Relaxed structures: Cmcm YSi(010) on Fm-3m Au(111)

4 cells of YSi(010) on 9 of Au(111), with [102] along [10-1]; the film is strained by +2.0% and −1.6% in the plane and +0.0% along its normal. The learned potential PET-MAD placed the film on the substrate, for up to three pairs of terminations. DFT then relaxed up to 6 Å on each side of the interface, with the rest of the substrate held and the rest of the film rigid, and the same atoms of each slab alone.

The interface (45 Au, 24 Si and 24 Y atoms), relaxed in r2SCAN+rVV10:
93
Lattice="8.722 0 0 -4.361 7.5535 0 0 0 40.32" pbc="T T F"
Au 0.001 1.676 7.378
Au 2.909 1.676 7.378
Au 5.816 1.676 7.378
Au -1.452 4.194 7.378
Au 1.455 4.194 7.378
Au 4.362 4.194 7.378
Au -2.906 6.712 7.378
Au 0.001 6.712 7.378
Au 2.909 6.712 7.378
Au 1.454 2.514 9.806
Au 4.361 2.514 9.806
Au 7.269 2.514 9.806
Au 0 5.032 9.806
Au 2.907 5.032 9.806
Au 5.815 5.032 9.806
Au -1.454 7.55 9.806
Au 1.454 7.55 9.806
Au 4.361 7.55 9.806
Au 1.454 0.839 12.177
Au 4.361 0.839 12.177
Au 7.268 0.839 12.177
Au 0 3.357 12.177
Au 2.907 3.357 12.177
Au 5.815 3.357 12.177
Au -1.454 5.875 12.177
Au 1.454 5.875 12.177
Au 4.361 5.875 12.177
Au 5.836 1.638 14.483
Au 0.103 1.651 14.495
Au 1.532 4.127 14.495
Au -1.455 4.202 14.465
Au 0.049 6.724 14.482
Au 2.95 6.694 14.546
Au 2.941 1.664 14.611
Au 4.417 4.198 14.568
Au -2.877 6.67 14.569
Au -1.354 2.49 16.694
Au 0.081 4.978 16.694
Au 4.47 2.492 16.927
Au 2.99 4.974 16.933
Au -4.257 7.526 16.934
Au -1.368 7.486 16.926
Au 1.542 7.512 17.034
Au 1.276 2.633 17.887
Au -2.608 4.875 17.855
Y 6.999 1.791 19.413
Y 0.507 5.654 19.413
Y 3.745 3.713 19.491
Y -2.784 7.511 19.491
Si 4.306 0.887 20.334
Si -2.251 4.672 20.334
Si 3.201 6.56 20.332
Si 1.034 2.775 20.356
Si -0.611 3.725 21.844
Si 2.668 1.832 21.881
Si 4.842 5.613 21.874
Si 1.573 7.5 21.873
Y -0.069 0.893 22.533
Y 5.394 2.778 22.532
Y 2.113 4.672 22.533
Y -1.149 6.552 22.532
Y 2.663 1.835 24.85
Y -0.608 3.723 24.85
Y 4.843 5.611 24.85
Y 1.573 7.5 24.85
Si -0.062 0.891 25.526
Si 5.39 2.779 25.526
Si 2.119 4.667 25.526
Si -1.152 6.556 25.526
Si 7.025 1.836 27.129
Si 3.754 3.724 27.129
Si 0.483 5.613 27.129
Si -2.788 7.501 27.129
Y 4.299 0.891 27.805
Y 1.028 2.779 27.805
Y -2.243 4.668 27.805
Y 3.209 6.556 27.805
Y 7.023 1.834 30.099
Y 3.752 3.723 30.099
Y 0.481 5.611 30.099
Y -2.79 7.5 30.099
Si 4.296 0.894 30.801
Si 1.025 2.782 30.801
Si -2.246 4.67 30.801
Si 3.206 6.559 30.801
Si 2.662 1.84 32.382
Si -0.609 3.728 32.382
Si 4.842 5.616 32.382
Si 1.571 7.505 32.382
Y -0.066 0.895 32.974
Y 5.386 2.784 32.974
Y 2.115 4.672 32.974
Y -1.156 6.561 32.974

The strained slab of Cmcm YSi(010) alone (24 Si and 24 Y atoms), relaxed in r2SCAN+rVV10:
48
Lattice="8.722 0 0 -4.361 7.5535 0 0 0 26.88" pbc="T T F"
Y 7.049 1.828 6.792
Y 3.779 3.717 6.792
Y 0.508 5.605 6.792
Y -2.763 7.494 6.792
Si 4.324 0.884 7.382
Si 1.053 2.772 7.382
Si -2.218 4.661 7.382
Si 3.233 6.549 7.382
Si 2.688 1.828 8.982
Si -0.583 3.716 8.982
Si 4.869 5.605 8.982
Si 1.598 7.493 8.982
Y -0.037 0.884 9.661
Y 5.414 2.772 9.661
Y 2.143 4.66 9.661
Y -1.128 6.549 9.661
Y 2.689 1.827 11.963
Y -0.582 3.716 11.963
Y 4.869 5.604 11.963
Y 1.598 7.492 11.963
Si -0.036 0.883 12.639
Si 5.415 2.772 12.639
Si 2.145 4.66 12.639
Si -1.126 6.548 12.639
Si 7.05 1.829 14.242
Si 3.78 3.717 14.242
Si 0.509 5.605 14.242
Si -2.762 7.494 14.242
Y 4.324 0.883 14.918
Y 1.054 2.772 14.918
Y -2.217 4.66 14.918
Y 3.234 6.548 14.918
Y 7.048 1.827 17.212
Y 3.777 3.715 17.212
Y 0.507 5.604 17.212
Y -2.764 7.492 17.212
Si 4.322 0.886 17.914
Si 1.051 2.775 17.914
Si -2.22 4.663 17.914
Si 3.231 6.551 17.914
Si 2.687 1.832 19.495
Si -0.583 3.72 19.495
Si 4.868 5.609 19.495
Si 1.597 7.497 19.495
Y -0.04 0.888 20.087
Y 5.411 2.776 20.087
Y 2.141 4.665 20.087
Y -1.13 6.553 20.087
